Mg2BiSiP (Pm)

This crystal was derived from Mg2BiCP (P4mm; itself a randomly generated crystal) by replacing C by Si.

Method
The geometry is from PBEsol (VASP, 520 eV cutoff) under symmetry constraints.

Computing times, on virtual CPUs of a shared server
Method | k-points | One run
PBEsol (VASP) | 8×8×6 | 4.9 min on 1 CPU
HSE06 (VASP) | 5×5×4 | 10 min on 6 CPUs
One run is the wall time to compute the 5-atom cell from scratch, at fixed geometry with those k-points, plus any analysis of its bands, orbitals and charges, which differs between methods.

An atom moved by 1.2 Å as the cell relaxed, so its bonds may not be those that it was built with. The cell's proportions changed by 91% as it relaxed. A machine-learned potential finds that this structure, once disturbed, distorts and gains at least 64 meV per atom. The density of states is a broadened average over interpolated bands, and can be 20% or more from the value at the Fermi level itself. The orbitals' densities at the program's own Fermi level add up to more than the PBEsol density of states. Two such values in three are over 10% too low, and some by half. The formation energy's elemental references include orthorhombic P.

Structure
The crystal is monoclinic (Pm). Its primitive cell in extended XYZ format, in Å:
5
Lattice="4.0812 0 -1.3196 0 -4.5538 0 1.7547 0 -7.4722" pbc="T T T"
Si 3.565 -2.277 -3.609
Mg 5.105 -2.277 -5.836
Mg 3.108 0 -5.008
P 4.697 0 -7.041
Bi 2.082 -2.277 -1.317

Properties
Formation energy (eV/atom): PBEsol gives 0.027
Volume per atom (Å³): PBEsol gives 25.67
Density of states at E_F (states/eV per atom): PBEsol gives 0.13

It has no band gap in PBEsol.

Stability
In PBEsol it is unstable against its elements.